Relaxed crystal structures

GaAlP2S8 (P222), relaxed in r2SCAN+rVV10:
{"group": "P222", "cell": {"a": 5.649, "b": 5.728, "c": 9.343}, "sites": [["Ga", "1a", 0, 0, 0], ["Al", "1f", 0.5, 0, 0.5], ["P", "1c", 0, 0.5, 0], ["P", "1d", 0, 0, 0.5], ["S", "4u", 0.2128, 0.2781, 0.1168], ["S", "4u", 0.2252, 0.2051, 0.6199]]}

PtSi3P2 (P1), relaxed in r2SCAN+rVV10:
{"group": "P1", "cell": {"a": 4.856, "b": 5.494, "c": 8.087, "alpha": 91.52, "beta": 93.48, "gamma": 108.05}, "sites": [["Pt", "1a", 0, 0, 0], ["Pt", "1a", 0.1477, 0.2828, 0.4426], ["Si", "1a", 0.2046, 0.737, 0.8385], ["Si", "1a", 0.3245, 0.0383, 0.246], ["Si", "1a", 0.5015, 0.3088, 0.6747], ["Si", "1a", 0.709, 0.6155, 0.1112], ["Si", "1a", 0.8138, 0.247, 0.1965], ["Si", "1a", 0.8161, 0.8928, 0.5153], ["P", "1a", 0.3391, 0.4024, 0.921], ["P", "1a", 0.4427, 0.6813, 0.3276], ["P", "1a", 0.643, 0.9773, 0.7599], ["P", "1a", 0.9434, 0.555, 0.6047]]}

YPS4 (I41/acd), relaxed in r2SCAN+rVV10:
{"group": "I4_1/acd", "origin": 2, "cell": {"a": 10.656, "c": 19.014}, "sites": [["Y", "8a", 0, 0.25, 0.375], ["Y", "8b", 0, 0.25, 0.125], ["P", "16e", 0.0375, 0, 0.25], ["S", "32g", 0.0683, 0.0044, 0.839], ["S", "32g", 0.0877, 0.1118, 0.0036]]}

GaPSe2S2 (P222), relaxed in r2SCAN+rVV10:
{"group": "P222", "cell": {"a": 5.777, "b": 6.03, "c": 9.221}, "sites": [["Ga", "1a", 0, 0, 0], ["Ga", "1f", 0.5, 0, 0.5], ["P", "1b", 0.5, 0, 0], ["P", "1h", 0.5, 0.5, 0.5], ["Se", "4u", 0.2748, 0.2729, 0.3729], ["S", "4u", 0.2764, 0.1969, 0.8806]]}

GaPSe2S2 (P21/c), relaxed in r2SCAN+rVV10:
{"group": "P2_1/c", "cell": {"a": 8.969, "b": 8.104, "c": 11.912, "beta": 136.79}, "sites": [["Ga", "4e", 0.8765, 0.0418, 0.2589], ["P", "4e", 0.1427, 0.7582, 0.4955], ["Se", "4e", 0.2609, 0.9869, 0.4777], ["Se", "4e", 0.7822, 0.7708, 0.2764], ["S", "4e", 0.758, 0.2723, 0.2861], ["S", "4e", 0.725, 0.0468, 0.0001]]}
